Relaxed surfaces of Y2WO6 (P212121)

Miller indices refer to the conventional cell with roughly a = 5.2 Å, b = 8.6 Å, c = 20.8 Å. A slab's termination, or an adsorbate's site, needn't be the most stable one. Unless it was free, the lattice is the bulk crystal's, which may come from another functional.

A (114) slab (192 O, 32 W and 64 Y atoms), relaxed in r2SCAN with the first 108 atoms held:
288
Lattice="10.0488 0 0 0.8434 27.4244 0 0 0 28.6244" pbc="T T F"
Y 1.944 6.094 11.643
O 8.089 25.504 11.579
O 4.433 1.435 11.852
O 8.857 15.034 11.984
O 2.262 21.851 11.977
Y 9.854 26.888 12.001
O 5.943 18.162 12.147
Y 0.514 16.441 12.363
Y 6.063 26.343 12.546
Y 4.171 9.019 12.556
Y 4.516 22.696 12.597
Y 6.504 2.551 12.66
O 2.998 4.322 12.676
O 3.886 6.76 12.665
O 1.252 0.121 12.806
Y 7.848 9.706 12.844
Y 5.348 12.43 12.78
O 6.256 24.129 12.802
O 1.104 25.266 12.823
O 8.341 3.76 12.9
Y 7.789 5.919 12.935
Y 8.224 19.692 12.864
O 10.031 20.973 12.891
Y 6.786 16.002 12.965
O 6.799 0.387 13.088
O 2.602 16.719 13.107
Y 2.728 2.022 13.186
O 1.725 14.394 13.177
Y 4.02 18.442 13.232
Y 0.84 23.085 13.232
O 0.639 2.8 13.348
O 9.04 7.794 13.273
O 10.053 10.183 13.319
O 7.024 13.811 13.265
Y 1.556 11.974 13.402
W 2.769 25.941 13.369
W 4.475 5.165 13.48
W 0.735 8.463 13.536
O 5.651 10.371 13.53
O 8.329 17.526 13.512
O 4.62 20.656 13.454
O 8.683 23.626 13.632
W 3.342 15.088 13.674
O 2.078 19.552 13.736
O 1.345 6.648 13.798
O 3.037 23.863 13.786
O 4.386 27.031 13.838
O 2.432 9.439 13.942
O 9.315 12.869 13.93
O 4.961 3.322 14.084
O 4.949 16.422 14.124
O 5.982 6.139 14.197
O 3.768 13.187 14.15
O 9.686 27.032 14.427
O 10.292 16.285 14.714
O 6.973 20.31 14.666
O 7.347 2.07 14.92
O 6.91 26.151 14.878
W 7.225 0.204 15.039
Y 9.27 3.184 15.032
O 5.366 22.595 14.967
O 7.584 9.631 15.062
O 3.703 5.368 15.203
O 8.751 5.383 15.164
O 7.547 15.733 15.222
O 2.553 25.95 15.241
O 4.813 8.798 15.312
W 5.229 20.671 15.288
O 3.02 1.832 15.442
O 6.134 12.125 15.372
W 8.815 17.207 15.424
O 4.539 18.905 15.385
O 9.587 18.941 15.365
O 1.151 22.477 15.35
Y 7.131 23.979 15.39
O 0.598 8.437 15.486
O 3.22 15.253 15.536
W 5.918 10.273 15.647
O 1.778 11.796 15.627
Y 7.839 13.532 15.751
Y 1.448 6.11 15.945
Y 3.34 23.433 15.935
Y 1.793 19.786 15.986
Y 4.624 27.066 16.049
O 0.275 1.413 16.065
O 1.163 3.851 16.054
Y 5.125 6.796 16.233
Y 2.624 9.521 16.169
O 3.533 21.22 16.191
O 8.429 22.357 16.212
O 9.421 24.636 16.195
O 5.618 0.851 16.289
Y 5.066 3.009 16.323
Y 5.501 16.782 16.252
O 7.308 18.063 16.279
Y 4.063 13.092 16.354
O 9.928 13.809 16.496
O 4.919 24.902 16.476
O 9.05 11.484 16.566
Y 1.297 15.532 16.621
Y 8.165 20.175 16.621
Y 0.848 26.537 16.575
O 6.317 4.885 16.661
O 7.33 7.273 16.708
O 4.301 10.901 16.653
Y 8.882 9.064 16.79
O 1.897 17.746 16.843
O 2.928 7.462 16.919
O 4.183 5.2 7.702
O 2.878 7.597 7.748
O 5.56 22.006 7.94
O 2.066 26.157 7.855
O 1.483 4.573 8.021
O 9.366 25.508 8.004
O 9.831 1.047 8.124
O 2.965 15.482 8.266
W 2.723 5.899 8.418
O 4.314 11.029 8.442
O 2.939 21.431 8.433
Y 4.605 8.837 8.5
O 10.328 14.744 8.458
O 5.841 0.865 8.601
O 7.466 4.202 8.629
O 1.551 17.866 8.57
O 4.873 24.512 8.574
W 10.598 26.685 8.621
O 8.634 7.631 8.785
O 6.359 14.057 8.787
O 9.183 11.025 8.879
O 7.431 17.626 8.928
O 9.078 21.086 8.909
W 4.222 22.79 8.854
Y 1.653 2.455 8.956
Y 7.878 2.063 9.128
W 1.467 16.044 9.054
O 5.804 7.12 9.21
O 6.616 9.558 9.203
O 2.956 0.662 9.332
Y 9.238 5.447 9.251
Y 3.221 19.289 9.271
Y 7.45 25.767 9.346
O 3.909 2.93 9.352
Y 7.103 11.878 9.389
Y 0.465 12.564 9.45
Y 8.079 15.355 9.395
O 2.58 23.74 9.435
O 1.112 6.713 9.54
Y 0.844 22.276 9.483
Y 0.31 8.987 9.615
Y 9.538 18.881 9.579
O 5.444 19.628 9.574
Y 7.034 21.355 9.613
O 9.724 3.254 9.721
Y 5.64 4.792 9.674
O 1.778 10.704 9.665
O 2.792 13.059 9.74
O 4.548 17.333 9.673
Y 3.498 25.856 9.679
Y 4.576 14.766 9.835
O 8.99 27.275 9.806
W 4.658 1.335 9.92
O 7.385 23.612 10.033
O 3.463 5.691 10.074
W 7.27 8.006 10.056
W 3.505 11.387 10.06
O 9.81 16.716 10.058
O 1.219 20.253 10.129
O 8.526 13.359 10.193
W 6.178 18.021 10.238
O 1.289 26.39 10.284
O 3.97 9.421 10.419
O 5.722 26.723 10.364
O 6.207 2.534 10.452
O 4.86 22.305 10.46
O 5.179 12.305 10.568
O 7.718 6.181 10.701
O 2.06 15.719 10.698
O 6.5 16.08 10.737
O 7.723 19.361 10.74
O 8.675 9.047 10.889
O 1.554 2.483 11.141
O 9.718 23.209 11.249
O 3.026 19.165 11.415
O 8.744 1.729 11.514
O 10.037 4.997 11.513
W 9.918 3.14 11.701
O 10.334 12.51 11.673
O 1.382 8.313 11.77
O 6.439 8.251 11.778
O 7.545 11.724 11.838
O 10.26 18.69 11.843
O 7.307 21.808 11.92
W 7.956 23.551 11.886
O 3.831 25.398 11.914
O 3.296 11.326 12.02
O 5.753 4.734 12.062
W 1.484 20.111 12.098
O 4.49 14.693 12.208
W 8.662 13.204 12.258
W 10.096 23.009 16.776
O 8.799 27.3 16.768
W 1.749 2.266 16.85
O 5.622 14.637 16.875
W 8.069 5.58 16.951
O 5.96 20.718 17.035
W 0.613 12.18 17.06
O 9.384 16.617 17.125
O 8.638 3.738 17.23
O 10.372 20.97 17.211
O 6.595 9.984 17.326
O 1.642 24.09 17.294
O 2.186 0.346 17.386
O 9.781 6.477 17.356
O 2.228 13.5 17.471
O 3.247 3.22 17.629
O 1.04 10.272 17.587
O 6.989 24.426 17.866
O 4.315 17.533 18.041
O 7.541 13.358 18.087
O 4.234 23.179 18.235
O 2.554 19.676 18.313
Y 6.547 0.184 18.422
O 4.832 6.551 18.417
O 5.359 26.697 18.438
W 5.2 24.76 18.544
O 1.028 2.293 18.601
O 4.778 12.919 18.552
O 5.882 2.287 18.657
O 3.585 9.195 18.744
W 2.453 17.708 18.732
O 8.502 19.612 18.686
Y 4.254 20.983 18.71
O 9.831 22.98 18.665
O 1.063 26.492 18.742
O 2.091 5.847 18.78
W 6.091 14.373 18.847
O 1.969 15.912 18.758
O 6.843 16.108 18.75
O 7.918 5.645 18.914
O 8.867 8.671 18.905
O 0.536 12.365 18.926
W 3.178 7.387 19.064
Y 5.066 10.794 19.084
Y 8.667 3.308 19.387
Y 9.028 16.653 19.415
O 0.737 18.199 19.434
Y 0.708 20.466 19.382
Y 2.357 0.128 19.513
Y 2.847 13.726 19.518
Y 1.884 23.89 19.483
O 3.515 25.37 19.452
O 8.455 0.984 19.6
Y 9.982 6.569 19.617
Y 2.286 3.848 19.669
O 4.572 15.188 19.719
O 1.522 8.106 19.763
Y 1.434 10.326 19.766
O 2.341 21.851 19.83
Y 8.063 23.91 19.759
O 7.273 21.778 19.949
O 8.217 26.174 19.91
Y 8.602 12.774 20.011
Y 5.39 17.426 19.952
O 5.658 19.725 19.966
O 3.512 1.921 20.137
O 3.105 11.632 20.131
O 5.916 24.362 20.132
O 0.21 4.461 20.23
Y 5.927 6.064 20.184
O 6.999 10.781 20.205
O 9.416 14.766 20.157
W 7.616 19.969 20.202
W 10.062 26.75 20.18
W 5.289 2.734 20.365
O 6.68 13.773 20.44
O 3.278 17.86 20.353
O 6.596 8.202 20.454
W 8.143 9.218 20.456
O 6.79 3.903 20.561
O 4.301 4.332 20.628
O 7.501 18.076 20.622
O 3.901 7.096 20.659
O 10.218 24.913 20.666
O 9.469 10.638 20.776
O 0.441 0.025 21.215
O 9.075 20.291 21.188
O 9.03 8.005 21.443
O 5.794 1.562 21.521

A (120) slab (192 O, 32 W and 64 Y atoms), relaxed in r2SCAN with the first 112 atoms held:
288
Lattice="13.5302 0 0 0 20.8069 0 0 0 28.973" pbc="T T F"
O 10.63 7.634 11.898
Y 4.968 8.988 11.902
O 3.21 10.352 11.85
Y 4.757 14.552 12.041
Y 11.589 16.658 11.986
O 9.478 2.489 12.131
O 9.69 17.879 12.146
Y 11.412 1.415 12.165
O 2.783 15.542 12.213
O 3.493 4.612 12.297
O 6.2 5.265 12.255
O 3.398 20.474 12.3
O 6.943 7.722 12.393
Y 8.801 9.047 12.427
O 7.059 12.925 12.366
Y 9.086 13.844 12.396
O 13.404 0.042 12.741
Y 1.691 1.356 12.71
Y 12.695 6.963 12.673
O 0.213 15.612 12.655
O 0.895 10.445 12.915
Y 12.609 11.76 12.946
O 0.557 5.209 13.001
Y 1.604 17.367 12.983
Y 5.499 19.451 13.228
O 7.24 2.522 13.29
Y 5.214 3.44 13.26
O 1.268 7.915 13.316
O 7.357 18.125 13.263
O 11.517 5.138 13.443
O 10.902 10.07 13.356
O 10.807 15.015 13.359
O 8.1 15.669 13.4
O 4.61 7.476 13.51
Y 2.888 11.819 13.49
O 4.822 12.892 13.525
O 1.241 13.331 13.527
Y 9.543 4.149 13.615
W 6.513 11.587 13.558
O 7.661 0.052 13.748
Y 2.711 6.255 13.67
O 3.536 2.052 13.762
W 6.32 6.471 13.761
O 3.669 18.038 13.758
Y 9.332 19.392 13.754
O 11.09 20.755 13.806
W 12.97 3.932 13.855
O 5.142 10.362 13.969
O 8.065 10.737 14.021
W 12.733 19.623 14.005
O 8.043 5.792 14.113
O 11.507 2.682 14.198
O 4.991 15.598 14.284
O 11.457 18.285 14.307
O 0.814 2.769 14.4
O 9.471 8.352 14.442
O 0.784 18.755 14.531
O 9.442 13.173 14.573
O 5.264 5.194 14.689
O 12.328 7.882 14.666
O 12.278 13.085 14.775
O 2.212 16.195 14.86
O 2.19 0.333 14.952
W 11.052 9.22 14.968
O 5.113 20.765 15.004
W 10.815 14.336 15.118
O 6.586 7.634 15.215
Y 0.923 8.988 15.219
O 12.695 10.352 15.167
O 2.595 10.455 15.225
O 6.719 12.455 15.211
W 3.935 16.875 15.212
Y 7.544 16.658 15.303
W 3.742 1.184 15.415
O 5.433 2.489 15.448
O 9.014 2.928 15.446
Y 0.712 14.552 15.358
Y 7.367 1.415 15.483
O 12.268 15.542 15.53
O 5.645 17.879 15.463
O 12.978 4.612 15.614
O 2.155 5.265 15.573
O 12.883 20.474 15.617
O 2.898 7.722 15.71
Y 4.756 9.047 15.745
O 3.015 12.925 15.683
Y 5.041 13.844 15.713
O 8.988 18.318 15.657
Y 11.177 1.356 16.027
Y 8.651 6.963 15.99
O 9.699 15.612 15.972
O 9.36 0.042 16.058
O 10.381 10.445 16.232
O 10.042 5.209 16.318
Y 8.564 11.76 16.263
Y 11.09 17.367 16.3
Y 1.454 19.451 16.546
O 3.196 2.522 16.607
Y 1.169 3.44 16.577
O 3.312 18.125 16.58
O 6.857 10.07 16.673
O 6.762 15.015 16.676
O 4.055 15.669 16.718
O 7.472 5.138 16.76
O 0.565 7.476 16.827
Y 12.374 11.819 16.808
O 0.777 12.892 16.842
Y 5.498 4.149 16.932
Y 12.196 6.255 16.987
O 13.155 18.038 17.075
Y 5.287 19.392 17.071
O 7.045 20.755 17.123
O 4.746 14.271 7.269
O 10.991 1.288 7.64
O 7.113 8 7.784
O 4.278 8.373 7.754
O 13.158 15.352 7.778
O 10.567 16.28 7.979
O 6.366 16.409 8.184
O 0.861 7.837 8.433
O 0.022 0.163 8.451
W 5.774 8.93 8.578
O 7.213 10.326 8.577
O 10.789 10.481 8.559
O 1.583 12.436 8.57
O 0.083 2.686 8.711
Y 9.061 9.031 8.711
O 7.258 13.948 8.682
W 5.561 14.831 8.663
W 12.171 16.517 8.778
O 0.259 17.655 8.784
O 6.944 20.14 8.805
W 12.208 1.357 8.869
O 3.718 3.016 8.891
Y 2.034 1.536 9.042
O 10.016 5.285 8.998
Y 2.677 7.15 9.027
O 11.126 13.049 9.015
Y 13.436 13.527 9.036
Y 9.353 14.564 9.005
O 3.622 18.632 8.984
O 11.012 7.802 9.133
Y 12.865 9.102 9.163
Y 5.883 18.281 9.231
Y 2.334 16.838 9.286
O 4.903 10.409 9.515
O 4 0.357 9.571
Y 5.914 1.816 9.605
O 7.153 3.823 9.556
O 4.241 15.772 9.647
Y 8.79 19.996 9.743
O 4.557 5.476 9.818
Y 3.102 11.766 9.791
O 1.973 5.152 9.882
O 11.573 17.941 9.946
Y 9.261 3.471 9.976
O 5.143 13.36 10.042
O 11.462 2.673 10.075
O 5.721 7.909 10.064
O 1.399 10.086 10.059
W 10.621 11.592 10.121
Y 6.879 11.926 10.066
O 1.296 15.014 10.091
O 11.67 0.127 10.226
O 8.138 1.401 10.22
O 8.642 7.464 10.175
O 12.04 15.374 10.173
W 10.381 6.493 10.341
O 8.959 12.8 10.257
Y 13.365 19.319 10.269
Y 0.038 4.104 10.432
W 3.538 4.123 10.438
Y 6.941 5.898 10.362
O 7.783 18.167 10.453
O 1.636 20.765 10.504
O 9.281 10.294 10.605
W 3.33 19.767 10.597
O 12.096 5.775 10.741
O 12.213 10.839 10.661
O 1.979 2.733 10.868
O 9.153 15.613 10.948
O 2.033 18.273 10.942
O 4.877 2.906 11.126
O 2.844 7.915 11.158
O 13.487 8.377 11.156
O 4.942 18.902 11.157
O 0.051 13.105 11.259
O 6.45 16.081 11.348
O 9.238 5.169 11.41
O 6.264 0.589 11.632
W 1.554 9.219 11.642
O 2.845 13.111 11.55
W 1.33 14.329 11.841
O 9.233 20.66 11.835
O 6.592 10.516 11.863
O 10.809 12.46 11.868
W 7.999 16.895 11.901
W 7.897 1.17 12.17
O 13.098 2.869 12.18
O 13.056 18.334 12.294
O 10.729 7.93 16.679
W 2.358 11.573 16.803
O 10.687 13.273 16.793
O 3.663 0.112 17.11
O 12.976 2.057 17.105
W 8.925 3.926 17.132
W 2.256 6.491 17.071
O 1.022 10.257 17.138
O 3.991 10.992 17.341
W 8.701 19.622 17.331
O 7.41 2.708 17.423
O 3.805 5.678 17.625
O 1.017 15.573 17.563
O 10.204 2.701 17.714
O 5.314 8.499 17.816
O 5.379 13.31 17.847
O 7.411 18.318 17.815
O 10.298 18.781 17.817
O 1.102 5.209 18.025
O 8.222 7.87 18.031
O 8.276 13.137 18.105
O 11.689 16.179 18.232
O 11.572 0.435 18.312
W 6.925 9.364 18.376
O 0.974 20.697 18.368
O 2.472 7.763 18.52
O 8.619 10.361 18.469
W 6.717 14.527 18.535
Y 10.217 14.508 18.541
Y 3.314 16.301 18.611
W 13.405 16.897 18.632
O 1.296 2.397 18.716
Y 10.42 8.916 18.704
O 12.115 10.53 18.747
O 11.745 4.971 18.8
O 2.117 11.805 18.753
O 1.613 17.868 18.798
W 13.165 1.189 18.852
Y 3.376 1.523 18.907
O 5.112 2.956 18.931
O 8.959 4.611 18.882
O 12.324 13.076 18.898
O 4.534 18.313 18.909
O 8.856 20.489 18.914
O 12.212 7.537 19.027
Y 0.994 13.874 18.997
O 8.283 15.555 19.091
Y 7.153 1.362 19.182
Y 1.465 9.593 19.23
O 5.698 15.879 19.155
O 6.014 5.368 19.326
O 6.255 10.76 19.402
Y 4.341 12.22 19.368
O 3.102 14.226 19.417
O 5.352 0.006 19.458
Y 7.921 6.434 19.687
Y 4.372 7.878 19.742
O 12.773 18.205 19.84
Y 10.92 19.506 19.81
Y 10.35 3.124 19.937
Y 8.222 11.939 19.931
Y 7.579 17.554 19.946
O 12.659 2.645 19.958
Y 0.902 4.161 19.968
O 6.633 8.228 19.989
O 0.239 15.689 19.975
W 11.577 11.761 20.104
O 6.537 13.42 20.082
W 11.614 6.114 20.195
O 9.996 7.252 20.189
O 3.311 9.737 20.168
O 2.998 3.544 20.291
W 4.694 4.428 20.31
O 10.172 13.09 20.262
Y 1.194 19.434 20.262
O 12.997 0.077 20.414
O 8.673 2.032 20.403
W 4.481 19.334 20.395
O 3.042 20.729 20.396
O 10.233 10.566 20.522
O 9.394 18.241 20.54
O 3.89 6.005 20.789
O 13.218 5.877 20.994
O 10.627 4.948 21.195
O 3.143 18.404 21.189
O 5.978 18.776 21.219
O 12.795 11.692 21.333
O 5.509 3.868 21.704

A (111) slab (144 O, 24 W and 48 Y atoms), relaxed in r2SCAN with the first 80 atoms held:
216
Lattice="10.0488 0 0 2.723 21.2809 0 0 0 28.5005" pbc="T T F"
O 3.362 10.973 11.719
Y 5.451 10.212 11.949
O 9.222 3.555 12.017
Y 1.685 7.399 12.13
O 7.684 11.784 12.117
O 6.426 14.115 12.122
O 11.474 14.109 12.081
Y 7.848 15.862 12.345
O 9.969 5.981 12.42
Y 4.171 15.121 12.42
O 3.975 8.361 12.523
O 10.053 16.508 12.534
O 9.522 8.729 12.643
O 5.651 16.774 12.63
O 6.681 2.72 12.792
O 5.753 6.06 12.813
Y 8.623 1.504 12.879
Y 7.942 7.18 12.87
Y 1.944 12.115 13.016
Y 7.839 20.612 13.071
O 1.527 3.83 13.247
O 10.07 11.082 13.449
O 2.432 16.152 13.437
O 6.134 19.195 13.41
W 10.784 15.101 13.546
O 2.883 0.833 13.563
W 9.832 4.445 13.621
O 2.983 6.366 13.627
O 3.886 13.188 13.595
O 9.04 14.387 13.635
O 9.928 21.211 13.593
O 6.266 8.401 13.676
W 4.649 7.22 13.784
O 11.826 19.027 13.791
Y 4.063 20.513 13.811
O 5.743 11.123 14.022
O 8.135 5.358 14.152
O 1.516 8.684 14.193
Y 7.789 12.578 14.234
O 7.584 16.856 14.329
W 9.948 9.5 14.445
O 4.141 2.961 14.515
W 5.918 17.699 14.537
O 9.552 0.155 14.628
O 9.142 2.939 14.55
O 11.393 13.632 14.644
Y 6.396 4 14.657
O 2.998 11.052 14.769
O 9.05 19.202 14.765
O 4.813 16.243 14.946
W 10.668 20.049 14.87
Y 2.719 4.645 15.029
O 8.789 8.125 15.009
O 10.563 5.312 15.121
O 4.916 5.594 15.143
W 4.475 12.176 15.073
O 4.301 18.732 15.12
O 4.846 0.317 15.211
O 8.341 10.665 15.234
O 5.982 13.375 15.237
O 10.647 16.009 15.272
W 3.369 1.466 15.395
O 4.433 8.122 15.425
Y 2.624 17.287 15.354
Y 6.504 9.488 15.601
O 1.862 2.627 15.737
O 2.101 0.075 15.922
O 10.688 10.036 16.086
Y 8.882 17.183 16.118
O 6.592 18.222 16.155
O 11.094 18.607 16.196
Y 10.104 1.489 16.326
Y 2.728 9.275 16.316
O 6.499 2.618 16.384
O 8.751 13.172 16.448
O 10.546 21.084 16.427
O 4.961 10.846 16.484
O 3.703 13.178 16.489
Y 5.125 14.924 16.712
O 7.33 15.57 16.901
O 1.529 4.485 7.797
O 4.102 14.808 7.759
O 2.839 17.273 7.949
O 6.486 9.08 7.995
O 2.608 6.977 8.126
Y 10.707 16.729 8.093
Y 4.262 8.487 8.22
O 9.494 14.987 8.184
O 8.469 7.032 8.287
O 2.233 9.676 8.338
O 8.657 17.762 8.338
Y 10.65 8.058 8.627
Y 0.992 2.564 8.666
O 0.148 0.458 8.751
O 4.063 4.741 8.909
Y 7.601 15.812 8.884
O 9.012 2.878 9.017
Y 4.547 13.043 8.951
W 3.643 16.052 9.018
Y 7.98 0.804 9.115
O 2.543 12.155 9.082
O 6.618 13.835 9.085
O 5.422 16.737 9.135
O 9.026 20.314 9.09
W 2.417 5.37 9.171
O 5.769 1.748 9.289
O 5.593 7.249 9.314
W 7.378 8.116 9.257
O 8.964 9.268 9.282
O 11.886 15.342 9.308
O 4.873 19.973 9.5
Y 4.247 0.124 9.615
O 4.229 9.838 9.848
O 8.666 12.218 9.839
Y 10.512 13.705 9.842
O 10.753 6.351 9.857
O 10.528 17.83 9.933
O 2.32 1.192 9.966
W 2.466 10.563 10.043
W 8.845 18.734 10.063
Y 9.071 4.869 10.239
O 1.649 3.874 10.281
W 3.545 20.925 10.341
O 6.839 3.959 10.366
O 4.083 14.508 10.356
O 11.901 20.224 10.358
O 5.749 11.952 10.474
Y 5.307 5.602 10.64
O 1.37 9.102 10.635
O 7.687 17.251 10.629
O 7.638 6.562 10.719
W 7.247 13.04 10.706
O 8.542 14.586 10.682
O 3.113 6.226 10.803
O 3.427 16.996 10.796
O 7.209 19.657 10.811
O 7.102 9.1 10.944
O 11.057 11.618 10.914
Y 5.435 18.18 10.883
W 5.995 2.499 11.046
O 7.492 1.196 11.062
Y 9.191 10.373 11.148
O 4.483 3.537 11.404
O 4.709 0.991 11.573
Y 11.746 18.152 11.708
O 9.541 19.193 11.708
O 0.614 0.829 11.842
Y 2.61 2.408 11.844
O 3.836 19.552 11.793
Y 9.024 6.512 16.459
Y 11.46 14.232 16.763
O 7.266 5.069 16.879
O 1.203 7.422 16.98
O 6.737 7.871 17.146
O 2.881 15.83 17.054
Y 5.897 0.565 17.184
O 3.952 1.773 17.163
O 2.925 5.088 17.238
Y 5.242 6.27 17.266
Y 5.162 19.54 17.307
Y 9.238 11.256 17.386
O 8.852 2.788 17.71
O 9.74 15.316 17.784
O 11.409 12.247 17.945
O 3.449 18.242 17.901
W 7.059 3.545 18.027
O 7.24 10.305 17.998
W 8.081 14.189 18.004
O 3.17 21.087 18.047
O 10.167 5.517 18.093
O 3.487 7.42 18.088
O 6.322 13.45 18.089
O 7.129 20.441 18.074
O 8.973 18.126 18.221
Y 11.521 19.496 18.164
W 1.824 6.284 18.293
O 3.107 10.129 18.329
O 5.292 4.259 18.395
Y 3.3 3.311 18.531
O 8.83 8.047 18.501
Y 5.243 11.608 18.467
O 4.883 15.925 18.639
O 9.584 20.47 18.803
O 1.335 2.111 18.878
O 6.473 1.928 18.978
W 7.052 8.658 19.007
O 8.782 12.839 18.983
W 3.103 16.645 19.05
O 6.193 18.606 19.226
O 10.233 10.576 19.324
W 2.036 11.216 19.327
Y 9.944 3.752 19.419
O 11.556 17.754 19.429
W 7.974 19.329 19.389
O 7.824 4.311 19.5
O 5.836 7.336 19.47
O 1.97 15.302 19.462
O 1.99 4.747 19.575
O 7.835 15.285 19.603
Y 9.794 16.477 19.596
O 5.481 9.81 19.676
W 0.475 0.611 19.786
O 1.658 7.318 19.849
Y 3.807 8.499 19.903
O 3.311 12.307 19.902
Y 10.021 8.725 20.219
Y 6.178 16.698 20.157
O 11.848 20.683 20.175
Y 7.238 0.5 20.417
O 9.37 1.879 20.583
O 7.876 8.887 20.626
O 3.938 17.008 20.61
O 8.178 17.843 20.598
O 2.132 9.888 20.72
O 1.757 0.08 20.787
O 8.161 20.508 20.788

A (014) slab (144 O, 24 W and 48 Y atoms), relaxed in r2SCAN with the first 72 atoms held:
216
Lattice="5.231 0 0 0 40.1343 0 0 0 28.5061" pbc="T T F"
Y 4.768 4.592 12.098
Y 5.008 14.282 12.363
O 0.642 6.572 12.514
Y 0.223 29.275 12.459
O 1.119 12.036 12.649
O 1.259 31.558 12.647
O 1.679 22.056 12.653
O 1.183 1.275 12.837
O 0.536 16.338 12.797
O 1.681 37.173 12.751
O 3.584 12.636 12.902
Y 0.043 20.586 12.92
O 1.527 26.903 12.859
Y 0.463 39.232 12.886
O 3.9 2.711 13.009
O 4.039 27.557 12.968
Y 0.208 35.545 13.02
O 4.146 37.637 12.994
Y 5.023 10.342 13.216
O 3.946 23.194 13.261
Y 5.188 25.346 13.343
O 4.263 33.372 13.308
O 3.7 18.279 13.424
O 3.808 8.29 13.453
O 0.936 3.776 13.737
O 0.934 18.708 13.723
O 1.496 33.874 13.722
O 1.089 8.689 13.982
W 0.074 2.09 14.126
O 4.048 5.555 14.051
O 1.973 29.184 14.056
O 4.695 30.61 14.082
W 0.353 32.264 14.07
W 5.157 7.075 14.178
W 2.263 12.473 14.237
O 1.357 14.061 14.205
O 3.972 15.505 14.301
W 4.878 17.093 14.269
W 2.541 22.491 14.328
O 4.589 0.382 14.45
W 2.69 27.475 14.38
W 2.968 37.435 14.436
O 2.079 39.09 14.424
O 3.704 20.877 14.524
O 1.432 24.011 14.455
O 3.55 10.857 14.783
O 3.552 25.79 14.769
O 4.112 35.826 14.784
O 1.085 11.287 15.083
O 1.192 21.276 15.054
Y 2.572 4.219 15.163
O 1.331 6.372 15.245
O 1.647 36.328 15.198
Y 2.408 19.223 15.29
O 1.423 2.008 15.538
O 1.285 26.854 15.497
O 1.531 32.063 15.512
Y 2.823 34.155 15.487
O 4.142 2.662 15.647
Y 2.659 8.979 15.586
O 0.968 16.93 15.604
Y 3.079 30.468 15.62
O 3.152 13.227 15.709
O 3.799 28.291 15.669
O 4.297 32.527 15.755
O 4.295 7.51 15.853
O 3.735 17.529 15.858
O 3.874 38.142 15.859
Y 2.838 0.291 16.047
O 3.258 22.993 15.992
Y 2.393 15.283 16.143
Y 2.152 24.973 16.408
Y 4.972 37.421 7.925
O 1.078 24.027 8.036
O 0.622 39.363 8.05
O 1.718 3.916 8.093
O 2.027 14.411 8.268
O 4.046 30.058 8.306
O 4.017 5.005 8.397
O 0.186 9.003 8.375
O 1.553 19.721 8.394
Y 0.442 21.799 8.374
Y 5.23 28.008 8.424
O 0.829 33.676 8.437
O 4.01 35.571 8.532
O 4.116 20.206 8.573
O 4.265 25.945 8.587
O 1.509 29.656 8.563
O 4.103 16.132 8.843
Y 5.09 3.016 8.881
Y 0.166 13.31 8.862
O 3.95 1.065 9.038
Y 4.705 6.997 9.033
O 3.778 11.341 8.976
Y 0.25 31.602 9.118
O 1.12 36.45 9.145
Y 0.063 18.185 9.19
O 1.576 6.437 9.28
O 1.349 26.604 9.264
W 0.294 24.896 9.41
W 2.42 4.836 9.498
O 0.927 11.448 9.547
O 4.039 38.329 9.531
O 4.58 23.205 9.573
W 0.043 34.795 9.636
W 4.805 10.024 9.739
W 2.736 15.311 9.737
W 5.217 39.989 9.682
O 1.089 1.396 9.772
O 3.505 8.528 9.834
O 1.986 21.848 9.764
O 1.533 16.736 9.872
W 2.75 20.09 9.892
W 2.932 29.879 9.854
O 4.068 28.272 10.139
O 2.176 31.595 10.112
O 4.418 33.211 10.224
O 3.858 13.739 10.262
O 3.561 3.437 10.419
O 3.579 18.489 10.431
O 1.066 4.07 10.583
O 1.252 14.065 10.653
Y 2.607 37.075 10.718
O 3.519 6.007 10.826
O 1.547 24.675 10.847
O 1.348 39.148 10.79
Y 2.51 12.065 10.875
O 1.225 19.394 10.928
O 4.347 30.652 10.923
Y 2.733 26.694 11.003
O 1.861 28.942 11.035
O 1.417 34.783 11.046
O 0.778 9.366 11.121
Y 2.738 1.525 11.222
O 3.812 20.947 11.223
Y 3.099 23.156 11.2
O 4.327 25.192 11.234
O 4.18 35.545 11.18
O 4.273 0.018 11.392
O 3.71 10.338 11.43
O 3.28 15.745 11.529
Y 2.414 8.037 11.672
Y 2.74 33.135 11.679
Y 2.159 17.583 12.01
Y 4.775 11.982 16.497
Y 5.03 21.528 16.834
Y 0.124 36.565 16.828
O 0.665 13.82 16.977
O 1.094 19.228 17.076
O 1.657 29.547 17.114
O 1.712 4.374 17.272
Y 0.484 6.41 17.306
O 1.197 8.619 17.283
Y 0.122 28.041 17.285
O 1.565 34.155 17.326
O 3.394 20.199 17.385
O 4.476 0.623 17.471
Y 0.118 2.871 17.503
O 4.033 34.916 17.46
O 3.84 10.171 17.578
Y 5.126 17.501 17.631
O 1.732 39.048 17.583
O 4.162 4.891 17.659
O 0.903 23.558 17.681
O 3.963 30.552 17.716
Y 5.223 32.625 17.788
O 3.867 15.501 17.853
O 3.681 25.495 17.923
O 0.964 11.077 18.075
O 0.946 26.129 18.087
O 1.242 15.826 18.244
O 1.802 36.489 18.282
O 1.452 1.293 18.367
O 4.791 38.105 18.394
W 0.135 9.475 18.615
O 4.148 12.83 18.634
O 4.601 7.717 18.742
O 0.889 21.037 18.672
O 3.704 28.169 18.734
W 0.316 39.821 18.652
W 0.121 14.254 18.769
W 2.189 19.541 18.767
W 2.601 29.711 18.824
O 1.965 6.361 18.934
W 2.658 34.905 18.87
O 3.542 18.117 18.959
W 5.036 24.73 19.008
O 1.423 31.371 18.976
W 2.91 4.669 19.096
O 3.964 2.961 19.242
O 4.191 23.129 19.226
Y 2.679 11.38 19.316
O 3.736 33.25 19.361
Y 2.865 38.098 19.388
O 1.163 18.225 19.53
Y 2.089 22.568 19.473
O 1.335 28.501 19.468
Y 2.781 16.256 19.644
Y 2.474 26.55 19.625
O 1.487 13.434 19.663
O 1.65 3.621 19.919
O 1.5 9.36 19.934
O 4.125 40.043 19.943
O 1.395 34.129 19.974
Y 2.615 1.557 20.082
Y 3.057 7.767 20.132
O 4.168 9.844 20.113
O 2.802 20.562 20.131
O 1.402 24.561 20.109
O 3.444 36.024 20.069
O 4.643 15.155 20.238
O 1.431 39.642 20.2
O 4.333 25.649 20.413
O 3.694 5.539 20.47
O 3.237 30.336 20.456
Y 2.357 32.279 20.581
